Relaxed surfaces of GaInF6 (R-3)

Miller indices refer to the conventional cell with roughly a = 5.2 Å, c = 13.7 Å. A slab's termination, or an adsorbate's site, needn't be the most stable one. Unless it was free, the lattice is the bulk crystal's, which may come from another functional.

A (11-23) slab (60 F, 10 Ga and 10 In atoms), relaxed in r2SCAN+rVV10:
80
Lattice="8.6382 0 0 -2.8794 10.4947 0 0 0 25.5365" pbc="T T F"
F -0.71 5.973 6.085
F 0.787 3.823 7.145
F 2.393 6.239 7.523
F -0.627 8.32 7.511
In 0.256 5.927 7.741
F 1.454 0.656 7.789
F 3.735 1.886 7.929
In 1.789 2.65 8.434
Ga -1.226 9.49 8.693
F -1.253 5.163 9.045
F 5.635 9.824 9.106
F 4.339 5.226 9.226
F 5.685 0.019 9.266
F 1.746 4.615 9.332
Ga 2.767 6.257 9.377
F 1.023 7.031 9.377
F 3.727 7.855 9.497
Ga 4.359 1.277 9.62
F 5.656 2.626 9.593
F 0.196 10.264 9.579
F 0.146 2.397 9.713
F -1.379 8.074 9.961
F 2.945 2.404 10.163
In 5.934 4.523 10.379
In 4.178 9.594 10.57
F 2.755 6.155 11.26
F 7.339 0.979 11.412
F 5.827 6.334 11.368
F 4.453 0.827 11.451
F 1.311 0.93 11.538
Ga 0.026 2.326 11.593
F 7.348 3.66 11.627
F -0.215 6.291 11.713
Ga -1.537 7.639 11.816
F 5.696 8.912 11.835
F 1.273 3.712 11.87
F 4.609 3.862 11.888
F -0.185 8.907 12.095
F 2.89 9.007 12.055
In 2.879 0.339 12.768
In 1.44 5.586 12.768
F 3.064 2.266 13.441
F -0.01 2.166 13.481
F -1.73 7.311 13.649
F 5.822 2.261 13.701
Ga 4.416 3.533 13.721
F 1.606 7.461 13.666
F 3.094 4.881 13.824
F 4.169 7.513 13.909
Ga 2.854 8.847 13.943
F 1.568 10.243 13.999
F 4.179 10.193 14.124
F -1.573 10.346 14.086
F 5.691 4.838 14.169
F 0.124 5.017 14.276
In 7.339 1.579 14.966
In 5.583 6.65 15.157
F -0.066 8.769 15.374
F 4.258 3.098 15.575
F 2.733 8.776 15.823
F 5.862 8.546 15.943
Ga -1.479 9.895 15.917
F 2.684 0.908 15.958
F -0.847 3.317 16.04
F 1.856 4.141 16.159
Ga 0.112 4.916 16.159
F 1.134 6.557 16.205
F 0.074 0.658 16.27
F -1.459 5.947 16.31
F 5.883 1.348 16.43
F 4.132 6.01 16.491
Ga 4.106 1.683 16.843
In 1.09 8.522 17.102
F -0.855 9.287 17.607
F 4.305 0.022 17.747
In 2.623 5.246 17.795
F 3.507 2.852 18.025
F 0.487 4.933 18.014
F 2.093 7.349 18.392
F 3.589 5.199 19.451

A (01-12) slab (18 F, 3 Ga and 3 In atoms), relaxed in r2SCAN+rVV10:
24
Lattice="4.9873 0 0 0 5.4413 0 0 0 25.1289" pbc="T T F"
F 0.753 0.626 7.229
F 4.021 2.471 8.307
F 3.382 5.303 8.37
Ga 4.964 0.851 8.793
In 2.484 3.61 9.023
F 1.469 1.902 9.433
F 0.77 4.636 9.45
F 4.302 1.082 10.586
F 3.304 3.811 10.895
F 1.677 0.2 12.019
F 0.986 3.045 11.995
In 0 1.305 12.564
Ga 2.494 4.026 12.564
F 3.311 2.411 13.11
F 4.001 5.007 13.134
F 1.683 4.24 14.234
F 0.685 1.528 14.543
F 3.518 0.709 15.696
F 4.217 3.416 15.679
In 2.503 4.441 16.106
Ga 0.023 1.759 16.336
F 0.967 0.139 16.822
F 1.605 2.748 16.759
F 4.234 1.984 17.9

A (2-1-16) slab (42 F, 7 Ga and 7 In atoms), relaxed in r2SCAN+rVV10:
56
Lattice="7.3811 0 0 -3.3698 7.9538 0 0 0 25.2999" pbc="T T F"
F 4.756 5.583 6.845
F -0.698 3.431 7.089
F 2.504 3.741 7.102
F 0.855 1.377 7.364
In 4.626 3.846 7.65
F 4.352 1.872 7.947
Ga 0.943 3.191 7.876
F 2.131 7.337 7.971
F 0.62 4.722 8.897
F -0.444 7.76 8.929
Ga 4.745 0.405 9.197
In 0.984 0.402 9.253
F 1.686 2.438 9.389
F 6.477 1.221 9.545
F 5.273 3.996 9.601
F 4.383 6.431 9.627
F 4.094 1.52 10.598
F 2.934 4.486 10.627
F 1.583 7.029 10.579
In 0.971 5.097 10.936
Ga 4.669 5.138 10.993
F -0.972 5.804 11.196
F 1.238 0.647 11.313
F 0.236 3.213 11.411
F 4.959 3.78 12.25
F 3.982 6.257 12.322
F 6.276 1.14 12.507
Ga 0.641 1.835 12.65
In 4.332 1.835 12.65
F 2.388 2.531 12.793
F 1.312 5.368 12.978
F 0.336 7.845 13.05
F 1.047 0.458 13.889
F 0.045 3.024 13.987
F -1.115 5.821 14.103
Ga 0.625 6.487 14.307
In 4.323 6.528 14.364
F 4.57 2.151 14.702
F 3.711 4.595 14.721
F 2.36 7.139 14.673
F 0.911 5.193 15.673
F 0.021 7.629 15.699
F 2.187 2.45 15.755
F -0.403 1.233 15.911
In 0.299 3.268 16.047
Ga 3.919 3.266 16.103
F 5.738 3.864 16.371
F -2.707 6.903 16.403
F 3.163 4.287 17.329
Ga 0.34 0.48 17.424
F 4.312 1.799 17.353
In 0.668 7.778 17.65
F 0.428 2.294 17.936
F 1.981 0.24 18.211
F 2.79 7.883 18.198
F 0.538 6.041 18.455

A (2-1-13) slab (60 F, 10 Ga and 10 In atoms), relaxed in r2SCAN+rVV10:
80
Lattice="8.6382 0 0 -2.8794 10.4947 0 0 0 25.43" pbc="T T F"
F 3.695 0.73 6.796
F 3.128 9.246 7.091
F 3.898 6.653 7.346
F -0.167 7.927 7.401
F 4.776 3.032 7.498
F 2.17 3.901 7.589
In 4.018 4.797 8.148
Ga 4.333 1.299 8.293
Ga 3.515 8.24 8.442
F 5.789 4.869 9.228
F 1.993 7.597 9.242
In 0.047 8.508 9.234
F 1.374 10.16 9.199
F -0.167 4.701 9.289
F 4.372 9.738 9.305
F -1.573 9.858 9.251
F 2.995 2.037 9.377
F 0.095 1.699 9.488
F 5.672 1.762 9.505
In 1.365 3.346 9.459
F 4.447 7.192 9.699
F 2.824 4.883 9.775
F -1.354 7.029 9.832
Ga 5.744 10.476 10.383
Ga 7.149 5.318 10.496
F 7.107 3.572 11.206
F 0.288 8.721 11.33
F 5.744 8.875 11.419
F 1.5 3.511 11.526
F 4.23 3.453 11.525
F 1.31 0.636 11.57
F 7.339 0.706 11.562
In 5.757 2.046 11.597
F 2.917 8.749 11.686
F -0.163 5.759 11.791
F 5.844 5.843 11.754
In 4.405 7.322 11.807
F 4.411 0.519 11.907
F 2.964 5.84 12.072
Ga 2.879 4.062 12.715
Ga 1.44 9.31 12.715
F 2.795 2.285 13.358
F 1.348 7.606 13.523
In 1.354 0.803 13.623
F 5.921 2.366 13.639
F -0.085 2.282 13.676
F -0.037 9.87 13.744
In 0.002 6.079 13.833
F 4.259 4.614 13.904
F 1.529 4.671 13.905
F -1.58 7.419 13.868
F 4.449 7.489 13.86
F 5.773 9.745 14.011
F 2.591 9.899 14.1
F 7.29 4.552 14.224
Ga 7.248 2.807 14.934
Ga 5.774 8.143 15.047
F 7.113 1.096 15.599
F 1.311 0.933 15.731
F 2.935 3.242 15.655
F 0.087 6.363 15.925
F 5.664 6.426 15.942
In 4.394 4.778 15.971
F 5.926 3.424 16.141
F 2.764 6.088 16.053
F -1.493 8.882 16.125
F 3.765 0.528 16.188
F -0.031 3.255 16.202
F 1.506 8.459 16.231
F 4.453 8.762 16.179
In 2.833 10.111 16.196
Ga -0.635 10.379 16.988
Ga 1.426 6.826 17.138
In 1.741 3.327 17.282
F 3.588 4.223 17.841
F 0.982 5.093 17.932
F 5.926 0.198 18.029
F 1.861 1.472 18.084
F -0.249 9.373 18.339
F 2.063 7.395 18.634

A (0001) slab (36 F, 6 Ga and 6 In atoms), relaxed in r2SCAN+rVV10:
48
Lattice="4.9873 0 0 0 8.6382 0 0 0 28.191" pbc="T T F"
F 0.773 1.532 8.13
F 3.658 3.227 8.052
F 1.196 4.14 8.354
F 0.874 7.072 8.439
F 3.069 0.719 8.456
F 3.65 5.919 8.469
Ga 2.224 2.503 8.696
In 4.836 0.021 9.245
Ga 0.191 5.425 9.194
F 1.767 2.694 10.478
F 4.354 4.321 10.506
F 4.182 1.468 10.614
F 1.468 5.738 10.578
F 4.13 7.234 10.625
F 1.51 8.621 10.583
In 0.077 2.873 11.801
In 2.401 7.187 11.776
F 0.773 1.329 12.992
F 3.323 3.055 12.956
F 0.957 4.273 13.016
F 3.181 5.685 12.986
F 3.452 8.56 12.98
F 0.791 7.281 13.069
Ga 0 0 14.095
Ga 2.494 4.319 14.095
F 4.196 1.357 15.122
F 1.535 0.079 15.211
F 1.806 2.954 15.205
F 4.031 4.366 15.175
F 1.665 5.584 15.235
F 4.214 7.309 15.199
In 2.586 1.451 16.415
In 4.91 5.766 16.39
F 3.477 0.018 17.608
F 0.858 1.404 17.566
F 3.52 2.9 17.613
F 0.805 7.17 17.577
F 0.634 4.317 17.684
F 3.22 5.945 17.712
In 0.151 8.618 18.946
Ga 4.796 3.214 18.997
Ga 2.763 6.135 19.495
F 1.337 2.719 19.722
F 1.918 7.919 19.735
F 4.113 1.567 19.752
F 3.792 4.498 19.837
F 1.33 5.412 20.139
F 4.215 7.106 20.061

A (01-12) slab (18 F, 3 Ga and 3 In atoms), relaxed in r2SCAN+rVV10:
24
Lattice="4.9873 0 0 0 5.4413 0 0 0 25.54" pbc="T T F"
F 1.707 2.581 7.216
F 3.646 4.482 8.464
F 4.262 1.583 8.578
In 2.53 2.734 8.958
Ga 4.97 0.032 9.254
F 1.569 0.917 9.591
F 0.882 3.911 9.625
F 4.163 0.225 10.897
F 3.14 2.941 10.977
F 0.947 2.205 12.257
F 1.676 4.774 12.257
In 0 0.435 12.77
Ga 2.494 3.156 12.77
F 3.311 1.538 13.283
F 4.04 4.106 13.283
F 0.824 0.645 14.643
F 1.847 3.37 14.563
F 4.105 2.4 15.915
F 3.419 5.394 15.949
Ga 0.017 0.838 16.286
In 2.458 3.577 16.582
F 0.725 4.729 16.962
F 1.341 1.829 17.076
F 3.28 3.731 18.324

A (2-1-16) slab (84 F, 14 Ga and 14 In atoms), relaxed in r2SCAN+rVV10 with the first 44 atoms held:
112
Lattice="7.3811 0 0 0.6414 15.9077 0 0 0 26.1982" pbc="T T F"
F 5.113 2.11 10.794
F 1.743 10.064 10.794
F 4.016 4.979 10.895
F 0.647 12.933 10.895
F 3.041 7.449 10.956
F 7.052 15.403 10.956
F 3.698 0.097 11.854
F 2.723 2.568 11.915
F 0.329 8.051 11.854
F 6.735 10.521 11.915
F 1.627 5.436 12.017
F 5.638 13.39 12.017
Ga 3.37 6.118 12.252
In 7.06 6.118 12.252
In 3.691 14.072 12.252
Ga 7.381 14.072 12.252
F 5.113 6.801 12.488
F 1.743 14.755 12.488
F 7.386 1.716 12.589
F 6.411 4.186 12.65
F 4.016 9.669 12.589
F 3.041 12.14 12.65
F 3.698 4.788 13.548
F 7.71 12.742 13.548
F 2.723 7.258 13.609
F 6.735 15.212 13.609
F 4.997 2.173 13.711
F 1.627 10.127 13.711
In 3.049 2.855 13.946
Ga 6.74 2.855 13.946
Ga 3.37 10.809 13.946
In 7.06 10.809 13.946
F 1.102 3.538 14.182
F 5.113 11.491 14.182
F 2.4 0.923 14.344
F 7.386 6.406 14.283
F 6.411 8.877 14.344
F 4.016 14.36 14.283
F 7.068 1.525 15.242
F 3.698 9.479 15.242
F 6.093 3.995 15.303
F 2.723 11.949 15.303
F 4.997 6.864 15.405
F 1.627 14.818 15.405
F 1.93 0.486 6.4
F 6.192 8.952 6.513
F 0.832 3.763 7.564
F 4.82 11.718 7.572
F 6.866 6.177 7.677
F 3.451 14.135 7.709
Ga 2.401 15.69 7.963
In 5.792 7.922 8.085
F 4.249 6.46 8.155
F 0.961 14.423 8.17
F 0.386 0.941 8.619
F 5.497 4.033 8.553
F 3.991 8.993 8.568
F 2.134 11.964 8.584
Ga 7.339 4.724 8.763
Ga 3.974 12.669 8.788
In 3.567 4.705 8.913
In 7.598 12.66 8.911
F 3.293 0.337 9.015
F 7.69 8.322 9.096
F 1.717 5.503 9.21
F 5.755 13.483 9.16
F 2.972 2.792 9.308
F 6.957 10.751 9.308
F 0.183 3.411 10.16
F 6.662 5.847 10.215
F 4.248 11.37 10.196
F 3.311 13.769 10.224
F 5.64 8.598 10.394
In 7.081 1.448 10.542
In 3.683 9.417 10.544
Ga 3.33 1.422 10.575
Ga 7.405 9.391 10.575
F 1.599 0.681 10.734
F 4.499 0.339 15.464
Ga 6.715 7.537 15.623
Ga 3.409 15.506 15.623
In 3.056 7.511 15.654
In 7.039 15.48 15.656
F 1.1 8.329 15.804
F 3.429 3.158 15.974
F 2.492 5.557 16.002
F 7.459 11.08 15.984
F 6.557 13.516 16.039
F 7.164 6.177 16.89
F 3.767 14.136 16.89
F 0.985 3.445 17.038
F 5.023 11.424 16.988
F 6.431 8.606 17.102
F 2.805 0.683 17.184
In 6.523 4.268 17.287
In 3.173 12.223 17.285
Ga 2.765 4.258 17.41
Ga 6.782 12.204 17.435
F 5.712 0.079 17.579
F 4.606 4.963 17.614
F 2.749 7.935 17.63
F 1.242 12.895 17.645
F 5.779 2.505 18.028
F 2.491 10.467 18.043
In 0.948 9.006 18.113
Ga 4.338 1.238 18.235
F 3.289 2.793 18.489
F 7.255 10.751 18.521
F 1.92 5.209 18.627
F 5.908 13.164 18.634
F 0.547 7.976 19.685
F 4.168 0.534 19.799

A (2-1-13) slab (60 F, 10 Ga and 10 In atoms), relaxed in r2SCAN+rVV10:
80
Lattice="8.6382 0 0 -2.8794 10.4947 0 0 0 25.43" pbc="T T F"
F 0.404 0.945 6.569
F 4.114 4.538 7.02
F 5.991 2.758 7.308
F 3.352 10.198 7.274
F 1.093 4.914 7.381
In 7.439 1.4 7.493
F 0.881 9.712 7.777
Ga 4.5 3.592 8.409
F 2.545 7.32 8.438
Ga 2.5 9.101 8.534
F 4.043 1.805 8.746
In 1.437 5.522 9.193
F 1.253 1.613 9.294
F -0.03 7.012 9.341
In 2.808 0.221 9.418
F 5.826 6.836 9.357
F 7.305 1.646 9.492
F 3.098 4.217 9.49
F -1.494 9.265 9.484
F 4.079 9.384 9.52
F 5.73 3.942 9.711
F 0.058 3.955 9.734
F 1.597 9.557 10.071
Ga -1.535 7.514 10.375
Ga 0.058 2.348 10.638
F 1.79 5.912 11.224
F 0.04 0.633 11.406
F 3.027 0.8 11.383
F -1.361 5.902 11.413
F 5.759 0.654 11.612
F -0.268 8.288 11.599
F 5.837 8.272 11.631
In 4.331 9.656 11.595
F 1.401 2.943 11.768
F 7.362 2.958 11.802
In 5.887 4.437 11.77
F 4.379 5.844 11.755
F 2.998 8.121 11.912
F 4.466 2.926 12.026
Ga 4.319 1.185 12.715
Ga 2.879 6.432 12.715
F 1.293 9.939 13.404
F 2.761 4.744 13.518
F -1.603 9.907 13.628
F 1.379 7.021 13.675
In -0.129 8.428 13.66
F 4.358 9.922 13.662
F 2.879 1.716 13.818
In 1.428 3.208 13.835
F -0.078 4.593 13.799
F 6.027 4.577 13.831
F 5.611 1.571 14.047
F -0.04 1.737 14.024
F -1.518 6.962 14.017
F 3.968 6.953 14.206
Ga 8.58 0.022 14.792
Ga -1.344 5.351 15.055
F 4.162 3.308 15.359
F 0.028 8.923 15.719
F 5.701 8.91 15.696
F 1.333 0.724 15.938
F 1.68 3.481 15.91
F 7.253 3.6 15.946
F 2.661 8.648 15.94
In 5.83 2.149 16.012
F 7.385 0.757 16.136
F 5.789 5.853 16.089
F -0.068 6.029 16.073
In 4.321 7.343 16.237
F 4.595 0.565 16.684
Ga 3.259 3.763 16.896
F 3.214 5.545 16.992
Ga 1.259 9.272 17.021
F 4.878 3.153 17.653
In 1.2 0.97 17.937
F 4.665 7.951 18.049
F -0.232 10.106 18.122
F 2.406 2.666 18.156
F 1.644 8.327 18.41
F 8.234 1.425 18.861

A (01-15) slab (96 F, 16 Ga and 16 In atoms), relaxed in r2SCAN+rVV10 with the first 46 atoms held:
128
Lattice="8.9081 0 0 -2.7922 9.5758 0 0 0 32.9944" pbc="T T F"
F 5.607 0.634 13.269
F 4.211 5.422 13.269
F -0.195 3.292 13.489
F -1.591 8.08 13.489
F 3.857 2.877 13.944
F 2.461 7.665 13.944
Ga 5.251 4.129 14.165
Ga 3.855 8.917 14.165
F 8.041 0.592 14.387
F 6.645 5.38 14.387
F 3.186 0.177 14.842
F 1.79 4.965 14.842
F 6.291 2.835 15.062
F 4.895 7.623 15.062
In -0.599 2.423 15.331
In -1.995 7.211 15.331
F 1.419 2.011 15.601
F 0.023 6.798 15.601
F 4.525 4.669 15.821
F 3.129 9.456 15.821
F -0.331 4.253 16.276
F -1.727 9.041 16.276
Ga 2.459 0.717 16.497
Ga 1.063 5.505 16.497
F 3.853 1.969 16.719
F 2.457 6.757 16.719
F 7.905 1.553 17.174
F 6.509 6.341 17.174
F 2.103 4.211 17.394
F 0.707 8.999 17.394
In 4.121 3.799 17.663
In 2.725 8.587 17.663
F 6.139 3.387 17.933
F 4.743 8.175 17.933
F 1.733 1.257 18.152
F 0.336 6.045 18.152
F 5.785 0.842 18.607
F 4.389 5.63 18.607
Ga 7.179 2.093 18.829
Ga 5.783 6.881 18.829
F -0.335 3.345 19.051
F -1.731 8.133 19.051
F 3.717 2.93 19.506
F 2.321 7.718 19.506
F 8.219 0.8 19.725
F 6.823 5.588 19.725
F -0.107 6.619 6.258
F 1.64 1.498 7.683
F 0.446 4.33 7.783
F 3.347 5.042 7.946
In -0.17 6.387 8.172
F -1.321 8.234 8.175
In 2.111 3.388 8.423
F 3.972 2.484 8.495
F 1.835 7.07 8.59
F 5.987 0.336 8.702
F 7.02 5.366 8.878
F 8.508 0.469 8.959
Ga 1.413 0.236 9.07
F 3.22 0.159 9.45
Ga 3.155 6.134 9.504
F 4.475 7.467 9.463
Ga 4.773 1.283 9.673
F 6.151 2.575 9.933
F 1.858 4.792 9.925
F 1.369 2.084 10.119
F -0.156 6.89 10.243
F 4.431 4.962 10.317
In 4.571 9.273 10.507
In 6.424 4.495 10.647
F -1.908 8.866 10.757
F -0.47 3.944 10.913
F 5.397 0.051 10.987
F 3.871 2.046 11.17
F 2.687 6.797 11.227
F 8.091 1.402 11.536
F 6.586 6.34 11.621
Ga -0.888 7.518 11.836
Ga 0.527 2.678 11.858
F 0.435 8.801 12.068
F 1.928 3.888 12.218
F 4.61 8.451 12.449
F 5.996 3.635 12.503
F 1.554 1.368 12.71
F 0.166 6.226 12.744
In 3.605 1.05 12.996
In 2.188 5.816 12.991
In 1.334 0.406 20.003
In -0.082 5.172 19.998
F 1.968 4.854 20.284
F 0.564 9.572 20.25
F 6.435 2.587 20.491
F 5.028 7.347 20.545
F 1.594 2.334 20.777
F 0.295 6.996 20.926
Ga 2.995 3.544 21.137
Ga 1.618 8.28 21.158
F 3.052 9.458 21.373
F 4.34 4.82 21.458
F -0.349 4.176 21.824
F -1.957 9.001 21.768
F 7.033 6.171 22.008
F 3.992 2.278 22.081
F 2.638 6.931 22.237
In 6.006 1.727 22.347
In 5.067 6.525 22.487
F 7.999 1.26 22.678
F 0.886 8.908 22.752
F 2.154 4.138 22.875
F 1.664 1.43 23.069
F 6.28 3.647 23.062
Ga -1.251 4.939 23.321
Ga 0.367 0.088 23.49
F 0.302 6.063 23.544
F 5.163 8.331 23.531
Ga 2.109 5.986 23.925
F 3.922 5.753 24.036
F 5.411 0.856 24.116
F 6.443 5.886 24.293
F -1.105 8.728 24.405
F -0.45 3.738 24.499
In 1.411 2.834 24.571
F 2.051 7.564 24.82
In 0.9 9.411 24.823
F 0.175 1.18 25.048
F 3.076 1.892 25.212
F 1.882 4.724 25.311
F 0.837 9.178 26.736

A (11-23) slab (96 F, 16 Ga and 16 In atoms), relaxed in r2SCAN+rVV10 with the first 46 atoms held:
128
Lattice="8.6382 0 0 -2.8794 10.4947 0 0 0 32.1187" pbc="T T F"
F -0.052 2.132 13.542
F -1.492 7.38 13.542
F 3.017 2.203 13.673
F 1.578 7.451 13.673
F 5.673 2.246 13.752
F 4.233 7.493 13.752
Ga 4.319 3.555 13.865
Ga 2.879 8.802 13.865
F 2.966 4.864 13.978
F 1.526 10.112 13.978
F 5.621 4.907 14.057
F 4.181 10.154 14.057
F 0.052 4.978 14.189
F -1.388 10.225 14.189
In 7.199 1.524 14.962
In 5.759 6.771 14.962
F 4.267 3.317 15.736
F 2.828 8.565 15.736
F 1.354 3.431 15.946
F 7.337 3.388 15.867
F 5.897 8.636 15.867
F -0.086 8.678 15.946
Ga 0 4.74 16.059
Ga -1.44 9.987 16.059
F 0.086 0.802 16.172
F -1.354 6.049 16.172
F 2.741 0.845 16.251
F 1.302 6.092 16.251
F 5.811 0.916 16.383
F 4.371 6.163 16.383
In 2.879 2.709 17.156
In 1.44 7.956 17.156
F -0.052 4.502 17.93
F -1.492 9.75 17.93
F 3.017 4.573 18.061
F 5.673 4.616 18.14
F 1.578 9.821 18.061
F 4.233 9.863 18.14
Ga 5.759 0.678 18.253
Ga 4.319 5.925 18.253
F 4.405 1.987 18.366
F 7.061 2.03 18.445
F 2.966 7.234 18.366
F 5.621 7.277 18.445
F 1.492 2.101 18.577
F 0.052 7.348 18.577
F -0.842 5.965 6.262
F 0.752 3.807 7.189
F -0.584 8.447 7.414
F 2.38 6.169 7.551
F 1.429 0.725 7.752
In 0.231 5.86 7.847
F 3.726 1.931 7.965
In 1.772 2.669 8.493
Ga -1.229 9.544 8.617
F 5.64 9.87 9.075
F -1.289 5.127 9.169
F 5.664 0.02 9.279
F 4.299 5.182 9.295
F 1.662 4.649 9.391
Ga 2.767 6.27 9.392
F 1.05 7.097 9.366
F 3.769 7.842 9.482
Ga 4.348 1.292 9.639
F 0.15 10.326 9.568
F 5.654 2.625 9.658
F 0.138 2.391 9.78
F -1.389 8.06 9.831
F 2.942 2.432 10.203
In 5.869 4.501 10.504
In 4.2 9.599 10.542
F 2.763 6.164 11.28
F 7.324 0.963 11.441
F 5.861 6.358 11.401
F 4.454 0.857 11.472
F 1.303 0.94 11.607
F -0.157 6.295 11.604
Ga 0 2.317 11.663
F 7.315 3.644 11.719
Ga -1.453 7.669 11.683
F 5.755 8.922 11.77
F 1.276 3.681 11.922
F -0.133 8.965 11.932
F 4.49 3.856 11.989
F 2.881 8.977 11.985
In 2.9 0.349 12.781
In 1.426 5.579 12.76
In 7.178 3.884 19.338
In 5.772 9.148 19.359
F 5.588 0.377 20.13
F 4.318 5.751 20.134
F 0.164 0.552 20.197
F -1.306 5.763 20.187
F 1.443 5.806 20.349
F 2.763 0.589 20.399
Ga 0.014 7.058 20.436
Ga 1.439 1.916 20.455
F 0.137 3.293 20.512
F -1.282 8.432 20.515
F 5.624 3.376 20.647
F 2.754 3.27 20.678
F 1.338 8.37 20.718
F 4.435 8.563 20.839
In 2.999 5.129 21.577
In 1.33 10.227 21.615
F 7.136 1.801 21.916
F 1.302 1.841 22.339
F -0.05 6.668 22.288
F 4.424 1.607 22.461
Ga 5.73 2.941 22.48
F 7.048 4.402 22.551
F 3.429 6.886 22.637
Ga 4.432 8.458 22.727
F 5.536 10.079 22.728
F 4.414 4.213 22.84
F 6.148 7.631 22.753
F 2.9 9.546 22.823
F -0.151 9.601 22.95
F 1.559 4.858 23.044
Ga -0.21 5.184 23.502
In -0.332 1.564 23.626
F 6.352 2.302 24.154
In -1.67 8.868 24.272
F 0.011 3.508 24.367
F 4.819 8.558 24.568
F -0.855 6.281 24.705
F 0.688 0.426 24.93
F -0.597 8.763 25.857
